Relaxed point defects in MgZn2O3 (P63mc)

Each is one defect in a periodic cell, named by the atoms that it adds and removes. Nearby atoms may have rearranged, and its site needn't be the most stable one. Unless it was free, the lattice is the bulk crystal's, which may come from another functional.

One Mg vacancy (Mg17O54Zn36, charge -2), relaxed in r2SCAN:
107
Lattice="9.7553 0 0 4.8777 8.4484 0 0 0 15.4757" pbc="T T T"
O 9.754 7.51 1.946
O 3.265 1.887 1.976
O 6.489 1.885 1.977
O 4.877 4.695 1.971
O 8.114 4.7 1.982
O 11.394 4.701 1.977
O 6.501 7.493 1.981
O 13.005 7.493 1.977
Zn 1.641 0.929 2.545
Zn 8.114 0.929 2.544
O 9.755 1.875 2.515
Zn 9.755 3.77 2.545
Zn 4.876 0.932 2.563
Zn 3.248 3.753 2.579
Zn 6.503 3.751 2.581
Zn 4.874 6.574 2.581
Zn 8.132 6.573 2.563
Zn 11.374 6.573 2.564
O 1.695 0.91 4.612
O 4.88 0.938 4.56
O 8.068 0.908 4.612
O 3.268 3.765 4.574
O 6.497 3.762 4.576
O 9.762 3.835 4.611
O 4.88 6.567 4.577
O 8.135 6.576 4.561
O 11.381 6.576 4.561
Zn 9.76 1.885 4.963
Zn 3.273 1.889 5.176
Zn 6.49 1.885 5.177
Zn 4.884 4.7 5.189
Zn 8.122 4.707 5.173
Zn 11.401 4.708 5.175
Zn 6.511 7.503 5.174
Zn 9.759 7.513 5.162
Zn 13.006 7.501 5.176
O 9.754 1.878 7.057
O 9.755 7.509 7.147
O 3.266 1.886 7.162
O 6.487 1.885 7.163
O 4.878 4.695 7.167
O 8.114 4.702 7.16
O 11.396 4.703 7.161
O 6.503 7.495 7.16
O 13.005 7.494 7.162
Mg 9.756 3.742 7.649
Mg 1.613 0.948 7.65
Mg 4.877 0.934 7.732
Mg 8.142 0.947 7.652
Mg 3.255 3.757 7.732
Mg 6.502 3.757 7.73
Mg 4.878 6.57 7.73
Mg 8.132 6.574 7.729
Mg 11.377 6.574 7.732
O 1.626 0.94 9.629
O 8.132 0.94 9.63
O 9.756 3.755 9.628
O 4.879 0.929 9.694
O 3.259 3.758 9.693
O 6.499 3.76 9.692
O 4.88 6.565 9.692
O 8.14 6.578 9.691
O 11.375 6.577 9.694
Zn 3.241 1.87 10.318
Zn 6.519 1.872 10.316
Zn 9.758 1.88 10.286
Zn 8.146 4.69 10.316
Zn 11.369 4.688 10.317
Zn 6.509 7.527 10.317
Zn 13.01 7.527 10.317
Zn 4.88 4.696 10.358
Zn 9.758 7.511 10.365
O 9.752 1.875 12.235
O 3.243 1.874 12.279
O 6.505 1.878 12.278
O 4.872 4.689 12.328
O 8.127 4.688 12.277
O 11.374 4.687 12.278
O 6.497 7.509 12.278
O 9.752 7.507 12.339
O 13.009 7.509 12.278
Zn 4.874 0.96 12.944
Zn 3.225 3.74 12.925
Zn 6.52 3.743 12.927
Zn 4.875 6.587 12.929
Zn 8.104 6.556 12.947
Zn 11.399 6.556 12.945
Zn 1.571 0.96 13.008
Zn 8.171 0.96 13.004
Zn 9.747 3.694 13.008
O 1.784 0.848 14.868
O 7.979 0.853 14.867
O 4.879 0.962 14.914
O 3.266 3.765 14.901
O 6.489 3.764 14.903
O 9.754 3.941 14.866
O 4.877 6.554 14.904
O 8.107 6.56 14.916
O 11.403 6.562 14.915
Mg 9.754 7.509 15.425
Mg 3.23 1.884 15.466
Mg 6.527 1.884 15.466
Mg 4.877 4.693 15.462
Mg 8.134 4.672 15.47
Mg 11.374 4.673 15.466
Mg 6.485 7.527 15.47
Mg 13.024 7.529 15.467

One Zn vacancy (Mg18O54Zn35, charge -2), relaxed in r2SCAN:
107
Lattice="9.7553 0 0 4.8777 8.4484 0 0 0 15.4757" pbc="T T T"
O 9.752 1.875 1.816
O 9.754 7.508 1.942
O 3.261 1.883 1.967
O 6.487 1.882 1.968
O 4.876 4.692 1.958
O 8.115 4.699 1.965
O 11.392 4.699 1.966
O 6.502 7.494 1.965
O 13.004 7.493 1.967
Zn 1.592 0.953 2.501
Zn 8.155 0.953 2.502
Zn 9.752 3.717 2.5
Zn 4.873 0.929 2.581
Zn 3.251 3.754 2.583
Zn 6.499 3.754 2.582
Zn 4.875 6.567 2.581
Zn 8.134 6.572 2.578
Zn 11.371 6.571 2.58
O 1.627 0.942 4.501
O 8.134 0.943 4.501
O 9.758 3.754 4.5
O 4.881 0.931 4.559
O 3.26 3.76 4.561
O 6.503 3.763 4.56
O 4.884 6.567 4.559
O 8.143 6.579 4.556
O 11.377 6.578 4.558
Zn 9.759 1.88 5.144
Zn 3.245 1.872 5.162
Zn 6.518 1.875 5.16
Zn 4.882 4.697 5.199
Zn 8.147 4.695 5.161
Zn 11.372 4.691 5.162
Zn 6.514 7.525 5.162
Zn 9.761 7.512 5.207
Zn 13.012 7.525 5.16
O 3.252 1.878 7.126
O 6.501 1.879 7.124
O 9.755 1.878 7.092
O 8.126 4.692 7.126
O 11.383 4.692 7.126
O 6.502 7.506 7.126
O 13.007 7.506 7.124
O 4.877 4.693 7.166
O 9.754 7.508 7.176
Mg 3.243 3.749 7.734
Mg 6.512 3.749 7.734
Mg 4.878 6.582 7.735
Mg 1.608 0.948 7.763
Mg 4.877 0.947 7.763
Mg 8.146 0.949 7.76
Mg 9.755 3.735 7.765
Mg 8.122 6.565 7.765
Mg 11.389 6.566 7.763
O 1.765 0.861 9.649
O 8 0.867 9.648
O 4.879 0.955 9.725
O 3.274 3.767 9.701
O 6.485 3.765 9.701
O 9.758 3.918 9.651
O 4.876 6.553 9.701
O 8.114 6.562 9.727
O 11.398 6.566 9.725
Zn 3.21 1.877 10.312
Zn 6.55 1.874 10.314
Zn 4.881 4.698 10.345
Zn 8.153 4.655 10.319
Zn 11.362 4.659 10.314
Zn 9.755 7.509 10.297
Zn 6.483 7.551 10.317
Zn 13.028 7.558 10.315
O 3.262 1.887 12.323
O 6.49 1.883 12.324
O 4.874 4.692 12.344
O 8.111 4.693 12.329
O 11.394 4.697 12.324
O 6.496 7.491 12.327
O 9.751 7.506 12.316
O 13.007 7.494 12.324
Zn 1.651 0.921 12.89
Zn 4.873 0.935 12.904
Zn 8.106 0.925 12.891
Zn 3.242 3.749 12.925
Zn 6.504 3.746 12.926
Zn 9.755 3.779 12.891
Zn 4.872 6.576 12.926
Zn 8.123 6.565 12.902
Zn 11.378 6.569 12.902
O 9.757 1.874 12.958
O 1.701 0.897 14.943
O 4.877 0.941 14.901
O 8.054 0.896 14.944
O 3.257 3.758 14.919
O 6.499 3.756 14.92
O 9.757 3.842 14.944
O 4.877 6.568 14.921
O 8.127 6.57 14.899
O 11.383 6.571 14.9
Mg 9.754 1.878 15.157
Mg 9.754 7.509 15.437
Mg 3.262 1.877 15.467
Mg 6.491 1.875 15.468
Mg 4.878 4.694 15.461
Mg 8.124 4.703 15.464
Mg 11.387 4.705 15.466
Mg 6.509 7.501 15.465
Mg 13 7.501 15.467
